Relaxed structures from a DFT study of Cd on Zn's site at the inversion domain boundary of the type IDB* on (10-10) in ZnO (P63mc)

They can include metastable forms and reference structures, such as a clean host or a free molecule. Learned potentials proposed many of the starting structures, and made any amorphous part.

A guest at one site (CdO144Zn143), relaxed in r2SCAN:
288
Lattice="9.7068 0 0 0 10.4233 0 0 0 33.7427" pbc="T T T"
O 6.471 3.226 0.835
O 0.001 3.223 0.855
O 3.233 3.223 0.855
Zn 3.237 5.202 0.862
Zn 6.471 5.203 0.856
Zn 9.705 5.202 0.862
O 0 8.434 0.865
O 3.235 8.434 0.865
O 6.471 8.435 0.861
Zn 0.002 10.411 0.868
Zn 3.233 10.411 0.868
Zn 6.471 10.41 0.865
O 1.617 0.62 1.803
O 4.853 0.614 1.799
O 8.089 0.614 1.799
Zn 1.617 2.598 1.787
Zn 4.86 2.592 1.766
Zn 8.081 2.592 1.766
O 1.617 5.827 1.792
O 4.856 5.833 1.789
O 8.086 5.833 1.788
Zn 1.617 7.804 1.796
Zn 4.854 7.81 1.796
Zn 8.087 7.809 1.796
O 4.872 3.227 3.623
O 8.069 3.227 3.623
Zn 1.618 -0.001 3.674
O 1.618 3.217 3.662
Zn 1.618 5.198 3.662
Zn 4.858 5.202 3.656
Zn 8.083 5.202 3.656
O 1.617 8.446 3.66
O 4.859 8.442 3.664
O 8.082 8.442 3.663
Zn 4.856 10.419 3.672
Zn 8.085 10.419 3.672
Zn 3.263 2.586 4.546
Zn 9.679 2.586 4.546
O 3.236 0.61 4.617
O 6.471 0.625 4.606
O 9.706 0.61 4.617
Zn 6.471 2.603 4.585
O 3.237 5.847 4.57
O 6.471 5.828 4.601
O 9.705 5.847 4.57
Zn 3.237 7.818 4.582
Zn 6.471 7.802 4.597
Zn 9.705 7.818 4.581
O 3.396 3.295 6.363
O 9.546 3.295 6.363
Zn 3.274 5.26 6.448
Zn 9.668 5.26 6.448
Zn 6.471 0.002 6.48
O 6.471 3.226 6.455
Zn 6.471 5.201 6.479
O 3.236 8.407 6.468
O 6.471 8.447 6.465
O 9.706 8.407 6.468
Zn 0.001 10.394 6.493
Zn 3.234 10.394 6.493
O 4.851 0.584 7.407
O 8.092 0.584 7.407
Zn 4.885 2.612 7.392
Zn 8.058 2.612 7.392
Cd 1.617 2.742 7.417
O 1.617 5.748 7.392
O 4.87 5.826 7.404
O 8.072 5.827 7.404
Zn 1.618 7.819 7.39
Zn 4.864 7.847 7.393
Zn 8.078 7.847 7.393
O 1.618 0.471 7.456
Zn 1.618 0.574 9.415
Zn 4.848 0.614 9.376
Zn 8.095 0.614 9.376
O 4.851 2.648 9.361
O 8.093 2.648 9.361
Zn 1.618 5.819 9.372
Zn 4.857 5.837 9.369
Zn 8.086 5.837 9.369
O 1.618 7.841 9.357
O 4.858 7.867 9.362
O 8.086 7.867 9.361
O 1.618 2.582 9.563
O 6.472 0.028 10.289
Zn 3.268 3.249 10.337
Zn 6.472 3.248 10.277
Zn 9.676 3.249 10.337
O 3.241 5.229 10.286
O 6.472 5.229 10.285
O 9.701 5.229 10.286
Zn 0 8.446 10.277
Zn 3.237 8.446 10.277
Zn 6.472 8.471 10.278
O 3.253 10.422 10.312
O 9.69 10.422 10.312
Zn 3.241 0.65 12.174
Zn 6.472 0.655 12.163
Zn 9.703 0.65 12.174
O 3.253 2.623 12.204
O 6.472 2.631 12.155
O 9.69 2.623 12.204
Zn -0.001 5.862 12.163
Zn 3.237 5.862 12.163
Zn 6.472 5.868 12.156
O 0.001 7.835 12.156
O 3.236 7.835 12.156
O 6.472 7.842 12.151
O 1.618 0.019 13.093
O 4.861 0.019 13.097
O 8.083 0.019 13.097
Zn 1.618 3.249 13.099
Zn 4.87 3.26 13.112
Zn 8.073 3.26 13.112
O 1.618 5.229 13.085
O 4.858 5.237 13.089
O 8.086 5.237 13.089
Zn 1.618 8.465 13.085
Zn 4.854 8.466 13.085
Zn 8.089 8.466 13.085
Zn 1.618 0.651 14.961
Zn 4.856 0.65 14.963
Zn 8.087 0.651 14.963
O 1.618 2.628 14.969
O 4.86 2.628 14.974
O 8.084 2.628 14.974
Zn 1.618 5.862 14.954
Zn 4.855 5.866 14.958
Zn 8.089 5.866 14.958
O 1.618 7.839 14.954
O 4.854 7.842 14.955
O 8.089 7.842 14.955
O 0 0.023 15.891
O 3.236 0.023 15.891
O 6.472 0.023 15.896
Zn 0 3.258 15.894
Zn 3.237 3.258 15.894
Zn 6.472 3.261 15.907
O 0 5.236 15.887
O 3.236 5.236 15.887
O 6.472 5.239 15.891
Zn 0.001 8.469 15.886
Zn 3.236 8.469 15.886
Zn 6.472 8.47 15.888
Zn 0 0.654 17.757
Zn 3.236 0.654 17.757
Zn 6.472 0.654 17.762
O 0 2.632 17.761
O 3.236 2.632 17.761
O 6.472 2.631 17.769
Zn 0.001 5.866 17.754
Zn 3.236 5.866 17.754
Zn 6.472 5.868 17.759
O 0.001 7.844 17.754
O 3.236 7.844 17.754
O 6.472 7.845 17.756
O 1.618 0.027 18.688
O 4.853 0.027 18.69
O 8.091 0.027 18.69
Zn 1.618 3.263 18.688
Zn 4.852 3.263 18.692
Zn 8.091 3.263 18.692
O 1.618 5.24 18.686
O 4.853 5.24 18.688
O 8.09 5.24 18.688
Zn 1.618 8.474 18.684
Zn 4.853 8.474 18.685
Zn 8.09 8.474 18.685
Zn 1.618 0.658 20.556
Zn 4.853 0.658 20.558
Zn 8.09 0.658 20.558
O 1.618 2.636 20.556
O 4.853 2.636 20.558
O 8.09 2.636 20.558
Zn 1.618 5.87 20.554
Zn 4.853 5.87 20.556
Zn 8.09 5.87 20.556
O 1.618 7.848 20.552
O 4.854 7.848 20.553
O 8.09 7.848 20.553
O 0.001 0.032 21.486
O 3.235 0.032 21.486
O 6.472 0.032 21.486
Zn 0.001 3.27 21.479
Zn 3.235 3.27 21.479
Zn 6.472 3.27 21.479
O 0.001 5.244 21.484
O 3.236 5.244 21.484
O 6.472 5.244 21.484
Zn 0.001 8.481 21.477
Zn 3.236 8.481 21.477
Zn 6.472 8.481 21.477
O 0 2.633 23.348
O 3.236 2.633 23.348
O 6.471 2.634 23.348
O 0 7.846 23.347
O 3.236 7.846 23.347
O 6.471 7.846 23.347
Zn 0 0.654 23.362
Zn 3.236 0.654 23.362
Zn 6.471 0.654 23.362
Zn 0 5.866 23.361
Zn 3.236 5.866 23.361
Zn 6.471 5.866 23.361
O 1.618 0.051 24.271
O 4.854 0.051 24.271
O 8.089 0.051 24.271
Zn 1.618 3.235 24.256
Zn 4.854 3.235 24.256
Zn 8.089 3.235 24.256
O 1.618 5.263 24.269
O 4.854 5.263 24.269
O 8.089 5.263 24.269
Zn 1.618 8.446 24.256
Zn 4.854 8.446 24.257
Zn 8.089 8.446 24.256
Zn 1.618 0.013 26.238
Zn 4.853 0.013 26.238
Zn 8.089 0.013 26.238
O 1.618 3.197 26.222
O 4.853 3.197 26.223
O 8.089 3.197 26.223
Zn 1.618 5.226 26.236
Zn 4.853 5.226 26.237
Zn 8.089 5.226 26.237
O 1.618 8.408 26.224
O 4.853 8.408 26.224
O 8.089 8.408 26.224
O 0 0.614 27.148
O 3.235 0.614 27.148
O 6.471 0.614 27.148
Zn 0 2.593 27.13
Zn 3.235 2.593 27.13
Zn 6.471 2.594 27.13
O 0 5.826 27.146
O 3.235 5.826 27.146
O 6.471 5.826 27.146
Zn 0 7.806 27.133
Zn 3.235 7.806 27.133
Zn 6.471 7.806 27.133
O 0.001 3.216 29.005
O 3.234 3.216 29.005
O 6.471 3.216 29.006
Zn 0 5.19 29.015
Zn 3.235 5.19 29.015
Zn 6.471 5.19 29.016
O 0 8.427 29.009
O 3.235 8.427 29.009
O 6.471 8.427 29.01
Zn 0 10.401 29.017
Zn 3.235 10.401 29.017
Zn 6.471 10.401 29.018
O 1.618 0.611 29.942
O 4.853 0.611 29.941
O 8.089 0.611 29.941
Zn 1.618 2.59 29.934
Zn 4.852 2.589 29.931
Zn 8.09 2.589 29.931
O 1.618 5.824 29.939
O 4.853 5.824 29.938
O 8.089 5.824 29.937
Zn 1.618 7.802 29.94
Zn 4.853 7.802 29.939
Zn 8.089 7.802 29.938
O 1.617 3.22 31.801
O 4.849 3.22 31.798
O 8.092 3.22 31.798
Zn 1.617 5.197 31.808
Zn 4.852 5.197 31.806
Zn 8.09 5.197 31.806
O 1.617 8.431 31.808
O 4.852 8.431 31.807
O 8.09 8.431 31.807
Zn 1.617 10.408 31.811
Zn 4.852 10.408 31.81
Zn 8.09 10.408 31.81
O 0 0.614 32.742
O 3.235 0.614 32.742
O 6.471 0.613 32.739
Zn 0.001 2.592 32.732
Zn 3.234 2.592 32.732
Zn 6.471 2.59 32.717
O 0 5.827 32.737
O 3.235 5.827 32.737
O 6.471 5.828 32.731
Zn 0 7.804 32.74
Zn 3.235 7.804 32.74
Zn 6.471 7.805 32.737

A guest at one site (CdO144Zn143), relaxed in r2SCAN:
288
Lattice="9.7068 0 0 0 10.4233 0 0 0 33.7427" pbc="T T T"
Zn 3.249 10.389 0.84
Zn 6.456 10.389 0.84
O 3.239 3.205 0.858
O 6.466 3.205 0.858
O 9.706 3.203 0.865
Zn -0.001 5.181 0.867
Zn 3.237 5.181 0.864
Zn 6.468 5.181 0.864
O 3.24 8.412 0.859
O 6.465 8.412 0.859
O 9.706 8.417 0.861
Zn -0.001 10.397 0.852
O 1.632 0.597 1.754
O 4.852 0.597 1.794
O 8.073 0.597 1.754
Zn 1.621 2.573 1.789
Zn 4.852 2.576 1.796
Zn 8.084 2.573 1.789
O 1.619 5.811 1.795
O 4.852 5.805 1.804
O 8.086 5.811 1.795
Zn 1.619 7.787 1.785
Zn 4.852 7.781 1.797
Zn 8.086 7.787 1.785
Zn 1.639 10.389 3.616
Zn 8.065 10.389 3.616
O 1.636 3.207 3.655
O 4.852 3.194 3.667
O 8.068 3.207 3.655
Zn 1.632 5.179 3.662
Zn 4.852 5.173 3.673
Zn 8.073 5.179 3.662
O 1.615 8.408 3.66
O 4.852 8.415 3.664
O 8.09 8.408 3.66
Zn 4.852 10.394 3.662
O 9.705 0.654 4.418
O 3.232 0.584 4.601
O 6.473 0.584 4.601
Zn 3.235 2.563 4.601
Zn 6.469 2.563 4.601
Zn 9.706 2.614 4.568
O 3.238 5.811 4.606
O 6.466 5.811 4.606
O 9.706 5.76 4.596
Zn 9.706 7.734 4.56
Zn 3.234 7.785 4.59
Zn 6.47 7.785 4.59
O 3.25 3.215 6.462
O 6.455 3.215 6.462
O 9.706 3.172 6.472
Zn 3.25 5.188 6.482
Zn 6.455 5.188 6.482
Zn 9.706 5.174 6.488
O 9.706 8.227 6.462
O 3.23 8.411 6.465
O 6.475 8.411 6.465
Zn 3.263 10.393 6.483
Zn 6.441 10.393 6.483
Cd 9.705 10.408 6.48
O 4.852 0.578 7.418
Zn 4.852 2.6 7.392
Zn 1.641 2.66 7.418
Zn 8.064 2.66 7.418
O 1.625 5.731 7.421
O 8.079 5.731 7.421
O 4.852 5.807 7.407
Zn 1.641 7.758 7.389
Zn 4.852 7.832 7.387
Zn 8.064 7.758 7.389
O 1.762 0.65 7.491
O 7.941 0.65 7.491
Zn 4.853 0.623 9.382
Zn 1.641 0.672 9.435
Zn 8.066 0.672 9.435
O 1.618 2.701 9.389
O 4.854 2.656 9.362
O 8.089 2.701 9.389
Zn 1.621 5.824 9.39
Zn 8.086 5.823 9.39
Zn 4.853 5.855 9.376
O 1.622 7.858 9.354
O 4.854 7.884 9.354
O 8.085 7.858 9.354
O 0 0.041 10.289
O 3.249 0.032 10.325
O 6.457 0.032 10.325
Zn 0 3.283 10.302
Zn 3.252 3.273 10.289
Zn 6.456 3.273 10.289
O 0 5.26 10.309
O 3.247 5.252 10.301
O 6.46 5.252 10.301
Zn 0 8.478 10.254
Zn 3.232 8.477 10.272
Zn 6.475 8.477 10.272
O 0.001 7.874 12.143
Zn 0.001 0.67 12.168
Zn 3.244 0.677 12.186
Zn 6.464 0.677 12.186
O 0.001 2.645 12.17
O 3.24 2.652 12.165
O 6.469 2.652 12.165
Zn 0.001 5.901 12.173
Zn 3.238 5.889 12.169
Zn 6.47 5.889 12.169
O 3.237 7.862 12.153
O 6.471 7.862 12.153
O 1.618 0.045 13.095
O 4.854 0.041 13.112
O 8.09 0.045 13.095
Zn 1.619 3.279 13.091
Zn 4.854 3.28 13.098
Zn 8.089 3.279 13.091
O 1.618 5.257 13.091
O 4.854 5.257 13.097
O 8.09 5.258 13.091
Zn 1.619 8.49 13.081
Zn 4.854 8.487 13.085
Zn 8.089 8.49 13.081
Zn 1.618 0.673 14.962
Zn 4.854 0.673 14.975
Zn 8.091 0.673 14.962
O 1.619 2.651 14.96
O 4.854 2.65 14.965
O 8.089 2.651 14.96
Zn 1.619 5.885 14.959
Zn 4.854 5.886 14.964
Zn 8.09 5.885 14.959
O 1.618 7.862 14.951
O 4.854 7.862 14.956
O 8.091 7.862 14.951
O 0.001 0.043 15.892
O 3.233 0.043 15.895
O 6.475 0.043 15.895
Zn 0.001 3.278 15.889
Zn 3.235 3.279 15.892
Zn 6.473 3.279 15.892
O 0.001 5.256 15.889
O 3.236 5.256 15.891
O 6.473 5.256 15.891
Zn 0.001 8.489 15.884
Zn 3.235 8.489 15.885
Zn 6.473 8.489 15.885
Zn 0.001 0.671 17.758
Zn 3.235 0.671 17.761
Zn 6.474 0.671 17.761
O 0.001 2.649 17.756
O 3.236 2.649 17.758
O 6.473 2.649 17.758
Zn 0.001 5.883 17.756
Zn 3.236 5.883 17.758
Zn 6.473 5.883 17.758
O 0.001 7.86 17.752
O 3.236 7.861 17.753
O 6.473 7.861 17.753
O 1.618 0.042 18.689
O 4.854 0.042 18.688
O 8.091 0.042 18.689
Zn 1.618 3.277 18.686
Zn 4.854 3.277 18.687
Zn 8.091 3.278 18.686
O 1.618 5.254 18.687
O 4.854 5.255 18.688
O 8.091 5.254 18.688
Zn 1.618 8.488 18.683
Zn 4.854 8.488 18.683
Zn 8.091 8.488 18.683
Zn 1.619 0.669 20.557
Zn 4.854 0.669 20.557
Zn 8.09 0.669 20.557
O 1.619 2.647 20.553
O 4.854 2.647 20.554
O 8.09 2.647 20.553
Zn 1.619 5.88 20.556
Zn 4.854 5.881 20.556
Zn 8.09 5.881 20.556
O 1.619 7.858 20.551
O 4.854 7.858 20.55
O 8.09 7.858 20.551
O 0.001 0.041 21.484
O 3.237 0.041 21.484
O 6.472 0.041 21.484
Zn 0.001 3.279 21.477
Zn 3.237 3.279 21.477
Zn 6.472 3.279 21.477
O 0.001 5.253 21.484
O 3.237 5.253 21.484
O 6.472 5.253 21.484
Zn 0.001 8.49 21.475
Zn 3.237 8.49 21.474
Zn 6.472 8.49 21.475
O 0.001 2.639 23.345
O 3.236 2.639 23.345
O 6.472 2.639 23.345
O 0.001 7.85 23.343
O 3.236 7.85 23.343
O 6.472 7.85 23.343
Zn 0.001 0.659 23.361
Zn 3.236 0.659 23.361
Zn 6.472 0.659 23.361
Zn 0.001 5.87 23.362
Zn 3.236 5.87 23.362
Zn 6.472 5.87 23.362
O 1.619 0.054 24.268
O 4.854 0.054 24.268
O 8.09 0.054 24.268
Zn 1.619 3.238 24.255
Zn 4.854 3.238 24.255
Zn 8.09 3.238 24.255
O 1.619 5.267 24.27
O 4.854 5.266 24.27
O 8.09 5.267 24.27
Zn 1.619 8.449 24.253
Zn 4.854 8.449 24.253
Zn 8.09 8.449 24.253
Zn 1.617 0.012 26.234
Zn 4.854 0.012 26.235
Zn 8.09 0.012 26.234
O 1.617 3.195 26.222
O 4.854 3.195 26.222
O 8.09 3.195 26.222
Zn 1.618 5.223 26.238
Zn 4.854 5.223 26.238
Zn 8.09 5.223 26.238
O 1.617 8.406 26.221
O 4.854 8.406 26.221
O 8.09 8.406 26.221
O 0 0.611 27.145
O 3.235 0.611 27.142
O 6.472 0.611 27.142
Zn 0 2.591 27.131
Zn 3.235 2.591 27.129
Zn 6.472 2.591 27.129
O 0 5.822 27.149
O 3.236 5.822 27.148
O 6.472 5.822 27.148
Zn 0 7.802 27.13
Zn 3.235 7.802 27.128
Zn 6.472 7.802 27.128
O 0 3.208 29.008
O 3.234 3.208 29.007
O 6.472 3.208 29.007
Zn 0 5.182 29.017
Zn 3.234 5.182 29.016
Zn 6.472 5.182 29.016
O 0 8.419 29.008
O 3.234 8.419 29.006
O 6.472 8.419 29.006
Zn 0 10.394 29.013
Zn 3.234 10.393 29.009
Zn 6.473 10.393 29.01
O 1.618 0.602 29.935
O 4.853 0.603 29.927
O 8.089 0.602 29.935
Zn 1.617 2.58 29.937
Zn 4.853 2.581 29.933
Zn 8.089 2.58 29.937
O 1.617 5.814 29.942
O 4.853 5.813 29.939
O 8.089 5.814 29.942
Zn 1.617 7.791 29.936
Zn 4.853 7.79 29.931
Zn 8.089 7.792 29.936
O 1.617 3.206 31.806
O 4.853 3.207 31.801
O 8.089 3.206 31.806
Zn 1.617 5.183 31.81
Zn 4.853 5.183 31.806
Zn 8.089 5.183 31.81
O 1.617 8.417 31.805
O 4.853 8.415 31.801
O 8.088 8.417 31.805
Zn 1.617 10.395 31.802
Zn 4.853 10.392 31.79
Zn 8.088 10.395 31.802
O -0.001 0.601 32.727
O 3.24 0.6 32.722
O 6.465 0.6 32.722
Zn -0.001 2.578 32.738
Zn 3.237 2.578 32.734
Zn 6.469 2.578 32.734
O -0.001 5.811 32.742
O 3.236 5.81 32.739
O 6.47 5.81 32.74
Zn -0.001 7.789 32.735
Zn 3.236 7.787 32.733
Zn 6.469 7.787 32.733

A guest at one site (CdO144Zn143), relaxed in r2SCAN:
288
Lattice="9.7068 0 0 0 10.4233 0 0 0 33.7427" pbc="T T T"
O 3.254 3.219 0.824
O 6.451 3.219 0.824
O -0.001 3.206 0.859
Zn -0.001 5.186 0.862
Zn 3.24 5.194 0.858
Zn 6.465 5.194 0.858
O -0.001 8.436 0.86
O 3.24 8.433 0.861
O 6.465 8.433 0.861
Zn -0.001 10.413 0.869
Zn 3.24 10.41 0.862
Zn 6.465 10.41 0.862
O 1.621 0.606 1.806
O 4.852 0.616 1.804
O 8.084 0.606 1.806
Zn 1.644 2.587 1.754
Zn 4.853 2.597 1.789
Zn 8.062 2.587 1.755
O 1.618 5.829 1.777
O 4.852 5.823 1.802
O 8.087 5.829 1.777
Zn 1.619 7.802 1.782
Zn 4.853 7.801 1.801
Zn 8.086 7.802 1.782
O 1.76 3.28 3.577
O 7.946 3.28 3.578
O 4.853 3.218 3.657
Zn 1.642 5.242 3.656
Zn 4.853 5.192 3.671
Zn 8.064 5.242 3.657
O 1.626 8.381 3.665
O 4.853 8.436 3.668
O 8.08 8.381 3.665
Zn 1.64 10.358 3.661
Zn 4.853 10.413 3.672
Zn 8.066 10.358 3.662
O 0 0.417 4.618
O 3.231 0.603 4.612
O 6.474 0.603 4.612
Cd 0 2.591 4.619
Zn 3.263 2.578 4.602
Zn 6.443 2.578 4.602
O 0 5.79 4.613
O 3.251 5.83 4.62
O 6.455 5.83 4.62
Zn 0 7.789 4.606
Zn 3.249 7.799 4.611
Zn 6.457 7.799 4.611
O 3.233 3.212 6.477
O 6.474 3.212 6.477
Zn 0 5.248 6.524
Zn 3.238 5.196 6.489
Zn 6.468 5.196 6.489
O 0 8.387 6.492
O 3.241 8.44 6.479
O 6.466 8.44 6.479
Zn 0 10.366 6.529
Zn 3.233 10.42 6.495
Zn 6.473 10.42 6.496
O 0 3.286 6.673
O 1.616 0.59 7.417
O 4.853 0.597 7.406
O 8.091 0.59 7.416
Zn 1.644 2.626 7.449
Zn 4.853 2.624 7.397
Zn 8.062 2.626 7.449
O 1.639 5.813 7.416
O 4.853 5.797 7.408
O 8.068 5.813 7.416
Zn 1.634 7.833 7.403
Zn 4.853 7.827 7.393
Zn 8.073 7.833 7.403
Zn 1.621 0.614 9.39
Zn 4.854 0.629 9.376
Zn 8.087 0.614 9.39
O 1.631 2.639 9.41
O 8.077 2.639 9.41
O 4.854 2.66 9.365
Zn 1.622 5.84 9.384
Zn 4.854 5.836 9.375
Zn 8.086 5.84 9.384
O 1.621 7.871 9.371
O 4.854 7.864 9.361
O 8.087 7.871 9.371
O 0 0.02 10.297
O 3.244 0.024 10.295
O 6.464 0.024 10.295
Zn 0.001 3.256 10.283
Zn 3.247 3.26 10.298
Zn 6.461 3.261 10.298
O 0 5.238 10.288
O 3.239 5.24 10.296
O 6.469 5.24 10.296
Zn 0.001 8.464 10.28
Zn 3.242 8.468 10.28
Zn 6.466 8.468 10.28
Zn 0 0.665 12.164
Zn 3.238 0.662 12.165
Zn 6.47 0.662 12.165
O 0 2.639 12.163
O 3.241 2.636 12.17
O 6.467 2.636 12.17
Zn 0 5.872 12.161
Zn 3.237 5.876 12.166
Zn 6.47 5.876 12.166
O 0 7.846 12.157
O 3.237 7.85 12.157
O 6.47 7.85 12.157
O 1.619 0.031 13.087
O 4.854 0.03 13.092
O 8.089 0.031 13.087
Zn 1.619 3.264 13.089
Zn 4.854 3.267 13.1
Zn 8.089 3.264 13.089
O 1.618 5.242 13.087
O 4.854 5.244 13.092
O 8.089 5.243 13.087
Zn 1.618 8.476 13.084
Zn 4.854 8.477 13.088
Zn 8.09 8.476 13.084
Zn 1.618 0.66 14.955
Zn 4.854 0.66 14.959
Zn 8.089 0.66 14.955
O 1.618 2.637 14.957
O 4.854 2.637 14.965
O 8.089 2.637 14.957
Zn 1.618 5.872 14.955
Zn 4.854 5.873 14.96
Zn 8.09 5.872 14.955
O 1.618 7.849 14.953
O 4.854 7.85 14.956
O 8.089 7.849 14.953
O 0 0.032 15.885
O 3.235 0.031 15.887
O 6.472 0.031 15.887
Zn 0 3.266 15.886
Zn 3.234 3.266 15.889
Zn 6.473 3.266 15.889
O 0 5.244 15.885
O 3.235 5.244 15.887
O 6.473 5.244 15.887
Zn 0 8.477 15.884
Zn 3.235 8.478 15.885
Zn 6.472 8.478 15.885
Zn 0 0.66 17.752
Zn 3.235 0.66 17.754
Zn 6.471 0.661 17.754
O 0 2.638 17.753
O 3.235 2.638 17.755
O 6.472 2.638 17.755
Zn 0 5.873 17.752
Zn 3.235 5.873 17.754
Zn 6.471 5.873 17.754
O 0 7.85 17.751
O 3.235 7.85 17.752
O 6.471 7.85 17.752
O 1.617 0.033 18.684
O 4.853 0.033 18.684
O 8.089 0.033 18.684
Zn 1.617 3.268 18.683
Zn 4.853 3.268 18.683
Zn 8.09 3.268 18.683
O 1.617 5.245 18.684
O 4.853 5.245 18.684
O 8.089 5.245 18.684
Zn 1.617 8.479 18.681
Zn 4.853 8.479 18.681
Zn 8.089 8.479 18.681
O 1.617 2.639 20.55
O 4.853 2.639 20.55
O 8.088 2.639 20.55
O 1.617 7.851 20.549
O 4.853 7.851 20.549
O 8.088 7.851 20.549
Zn 1.617 0.661 20.552
Zn 4.853 0.661 20.553
Zn 8.088 0.661 20.552
Zn 1.617 5.873 20.552
Zn 4.853 5.873 20.552
Zn 8.088 5.873 20.552
O -0.001 0.035 21.481
O 3.235 0.035 21.481
O 6.471 0.035 21.481
Zn -0.001 3.273 21.472
Zn 3.235 3.273 21.472
Zn 6.471 3.273 21.472
O -0.001 5.247 21.48
O 3.235 5.247 21.48
O 6.471 5.247 21.48
Zn -0.001 8.484 21.473
Zn 3.235 8.484 21.473
Zn 6.471 8.484 21.473
O 3.235 2.635 23.341
O 6.47 2.635 23.341
O 9.706 2.635 23.341
O 3.235 7.847 23.342
O 6.47 7.847 23.342
O 9.706 7.847 23.342
Zn 3.235 0.655 23.358
Zn 6.47 0.655 23.358
Zn 9.706 0.655 23.358
Zn -0.001 5.868 23.357
Zn 3.235 5.868 23.357
Zn 6.47 5.868 23.357
Zn 1.617 3.236 24.249
Zn 4.852 3.236 24.249
Zn 8.088 3.236 24.249
O 1.617 0.052 24.267
O 4.852 0.052 24.267
O 8.088 0.052 24.267
O 1.617 5.264 24.265
O 4.852 5.264 24.265
O 8.088 5.264 24.265
Zn 1.617 8.447 24.252
Zn 4.852 8.447 24.252
Zn 8.088 8.447 24.252
Zn 1.616 0.012 26.234
Zn 4.852 0.012 26.234
Zn 8.088 0.012 26.234
O 1.615 3.196 26.215
O 4.852 3.195 26.217
O 8.089 3.196 26.215
Zn 1.616 5.224 26.232
Zn 4.852 5.224 26.233
Zn 8.088 5.224 26.232
O 1.616 8.407 26.22
O 4.852 8.407 26.22
O 8.088 8.407 26.22
O 3.234 0.612 27.143
O 6.47 0.612 27.143
O 9.705 0.612 27.145
Zn 3.233 2.591 27.122
Zn 6.471 2.592 27.122
Zn 9.705 2.592 27.125
O 3.234 5.824 27.141
O 6.47 5.824 27.141
O 9.705 5.824 27.143
Zn 3.234 7.804 27.128
Zn 6.47 7.804 27.128
Zn 9.705 7.804 27.13
O 3.231 3.213 28.997
O 6.473 3.213 28.997
O 9.705 3.213 29
Zn 3.233 5.187 29.011
Zn 6.471 5.187 29.011
Zn 9.705 5.187 29.013
O 3.233 8.424 29.005
O 6.471 8.424 29.005
O 9.705 8.424 29.007
Zn 3.232 10.398 29.013
Zn 6.472 10.398 29.013
Zn 9.705 10.398 29.014
O 1.616 0.608 29.94
O 4.852 0.607 29.934
O 8.088 0.608 29.94
Zn 1.615 2.586 29.929
Zn 4.852 2.585 29.915
Zn 8.089 2.586 29.929
O 1.616 5.82 29.937
O 4.852 5.821 29.931
O 8.088 5.82 29.937
Zn 1.616 7.798 29.936
Zn 4.852 7.799 29.932
Zn 8.088 7.798 29.937
O 1.615 3.216 31.796
O 4.852 3.218 31.777
O 8.09 3.216 31.796
Zn 1.618 5.194 31.806
Zn 4.852 5.195 31.8
Zn 8.087 5.194 31.806
O 1.616 8.426 31.805
O 4.852 8.427 31.801
O 8.088 8.426 31.806
Zn 1.615 10.403 31.808
Zn 4.852 10.402 31.802
Zn 8.09 10.403 31.808
O 3.235 0.608 32.735
O 6.469 0.608 32.736
O 9.706 0.611 32.742
Zn 3.241 2.586 32.709
Zn 6.463 2.586 32.71
Zn 9.706 2.589 32.728
O 3.237 5.825 32.732
O 6.468 5.825 32.733
O 9.706 5.819 32.737
Zn 3.236 7.801 32.736
Zn 6.468 7.801 32.736
Zn 9.706 7.797 32.738
